Relaxed structures: Im-3m Ta(110) on Im-3m Cs(110)

11 cells of Ta(110) on 3 of Cs(110), with [1-1-3] along [1-1-1]; the film is strained by −2.3% and −2.3% in the plane and +2.6% along its normal. The learned potential PET-MAD placed the film on the substrate, for up to three pairs of terminations. DFT then relaxed up to 6 Å on each side of the interface, with the rest of the substrate held and the rest of the film rigid, and the same atoms of each slab alone.

The interface (Cs9Ta55), relaxed in r2SCAN+rVV10:
64
Lattice="5.3352 0 0 0 15.0902 0 0 0 35.84" pbc="T T F"
Cs 0.001 -0.001 7.136
Cs 3.558 5.029 7.136
Cs 1.78 10.059 7.136
Cs 1.778 2.515 11.486
Cs 0 7.545 11.486
Cs 3.557 12.575 11.486
Cs 3.785 4.39 15.818
Cs 2.496 9.467 15.823
Cs 1.146 14.535 15.825
Ta 3.948 1.187 19.308
Ta 1.018 2.569 19.3
Ta 0.559 5.311 19.318
Ta 2.976 6.68 19.317
Ta 0.045 8.05 19.306
Ta 4.921 10.796 19.309
Ta 1.991 12.167 19.317
Ta 4.407 13.534 19.315
Ta 3.448 3.93 19.374
Ta 2.482 9.423 19.381
Ta 1.515 14.916 19.377
Ta 0.052 0.507 21.671
Ta 2.482 1.878 21.652
Ta 4.914 3.247 21.67
Ta 1.996 4.623 21.672
Ta 4.425 5.992 21.66
Ta 1.513 7.366 21.658
Ta 3.943 8.734 21.671
Ta 1.022 10.11 21.672
Ta 3.453 11.479 21.658
Ta 0.54 12.853 21.66
Ta 2.97 14.222 21.672
Ta 3.938 1.191 24.059
Ta 1.028 2.563 24.059
Ta 3.453 3.935 24.059
Ta 0.543 5.307 24.059
Ta 2.968 6.679 24.059
Ta 0.058 8.05 24.059
Ta 2.483 9.422 24.059
Ta 4.908 10.794 24.059
Ta 1.998 12.166 24.059
Ta 4.423 13.538 24.059
Ta 1.513 14.91 24.059
Ta 0.059 0.509 26.469
Ta 2.484 1.881 26.469
Ta 4.909 3.253 26.469
Ta 1.999 4.625 26.469
Ta 4.424 5.997 26.469
Ta 1.514 7.369 26.469
Ta 3.939 8.74 26.469
Ta 1.029 10.112 26.469
Ta 3.454 11.484 26.469
Ta 0.544 12.856 26.469
Ta 2.969 14.228 26.469
Ta 3.938 1.197 28.741
Ta 1.028 2.569 28.741
Ta 3.453 3.941 28.741
Ta 0.543 5.313 28.741
Ta 2.968 6.685 28.741
Ta 0.058 8.057 28.741
Ta 2.483 9.429 28.741
Ta 4.908 10.8 28.741
Ta 1.998 12.172 28.741
Ta 4.423 13.544 28.741
Ta 1.513 14.916 28.741

The strained slab of Im-3m Ta(110) alone (Ta55), relaxed in r2SCAN+rVV10:
55
Lattice="5.3352 0 0 0 15.0902 0 0 0 22.4" pbc="T T F"
Ta 3.938 1.184 6.504
Ta 1.028 2.556 6.504
Ta 3.454 3.927 6.504
Ta 0.544 5.299 6.504
Ta 2.968 6.671 6.504
Ta 0.058 8.043 6.504
Ta 2.483 9.415 6.504
Ta 4.909 10.787 6.504
Ta 1.998 12.159 6.504
Ta 4.423 13.531 6.504
Ta 1.513 14.902 6.504
Ta 0.058 0.498 8.818
Ta 2.483 1.87 8.818
Ta 4.908 3.242 8.818
Ta 1.998 4.614 8.818
Ta 4.424 5.985 8.818
Ta 1.513 7.357 8.818
Ta 3.938 8.729 8.818
Ta 1.028 10.101 8.818
Ta 3.453 11.473 8.818
Ta 0.543 12.845 8.818
Ta 2.968 14.216 8.818
Ta 3.938 1.183 11.201
Ta 1.028 2.555 11.201
Ta 3.453 3.927 11.201
Ta 0.543 5.299 11.201
Ta 2.968 6.671 11.201
Ta 0.058 8.043 11.201
Ta 2.483 9.415 11.201
Ta 4.908 10.786 11.201
Ta 1.998 12.158 11.201
Ta 4.423 13.53 11.201
Ta 1.513 14.902 11.201
Ta 0.059 0.501 13.611
Ta 2.484 1.873 13.611
Ta 4.91 3.245 13.611
Ta 1.999 4.617 13.611
Ta 4.425 5.989 13.611
Ta 1.514 7.361 13.611
Ta 3.939 8.732 13.611
Ta 1.029 10.104 13.611
Ta 3.454 11.476 13.611
Ta 0.544 12.848 13.611
Ta 2.969 14.22 13.611
Ta 3.939 1.19 15.883
Ta 1.029 2.562 15.883
Ta 3.454 3.933 15.883
Ta 0.544 5.305 15.883
Ta 2.969 6.677 15.883
Ta 0.059 8.049 15.883
Ta 2.484 9.421 15.883
Ta 4.909 10.793 15.883
Ta 1.999 12.164 15.883
Ta 4.424 13.536 15.883
Ta 1.514 14.908 15.883
